Relaxed surfaces of ZrV2O7 (Pa-3)

Miller indices refer to the conventional cell with roughly a = 8.9 Å. A slab's termination, or an adsorbate's site, needn't be the most stable one. Unless it was free, the lattice is the bulk crystal's, which may come from another functional.

A (100) slab (28 O, 8 V and 4 Zr atoms), relaxed in r2SCAN+U with the first 16 atoms held:
40
Lattice="8.9164 0 0 0 8.9164 0 0 0 24.7187" pbc="T T F"
O 6.286 3.64 9.446
O 7.088 8.098 9.446
O 8.35 1.828 9.698
O 5.025 6.286 9.698
V 7.898 3.44 9.898
V 5.476 7.898 9.898
O 3.64 3.892 10.707
O 0.818 8.35 10.707
O 8.098 3.892 11.509
O 5.277 8.35 11.509
V 3.44 3.44 12.319
V 1.018 7.898 12.319
O 3.892 1.828 12.519
O 0.567 6.286 12.519
O 1.828 3.64 12.771
O 2.63 8.098 12.771
O 3.691 0.569 6.354
O 0.769 5.03 6.354
V 3.437 1.04 7.835
V 1.022 5.498 7.837
O 3.975 2.695 8.003
O 0.486 7.153 8.007
O 1.733 0.858 8.22
O 2.726 5.316 8.221
O 0.015 4.45 8.94
O 4.444 8.91 8.941
Zr 4.341 4.404 8.98
Zr 0.118 8.864 8.98
Zr 8.799 4.404 13.236
Zr 4.576 8.864 13.236
O 4.472 4.45 13.277
O 8.901 8.91 13.275
O 6.192 0.858 13.997
O 7.184 5.316 13.995
O 8.433 2.696 14.214
O 4.944 7.154 14.209
V 7.896 1.041 14.381
V 5.481 5.5 14.379
O 8.151 0.57 15.862
O 5.228 5.032 15.862
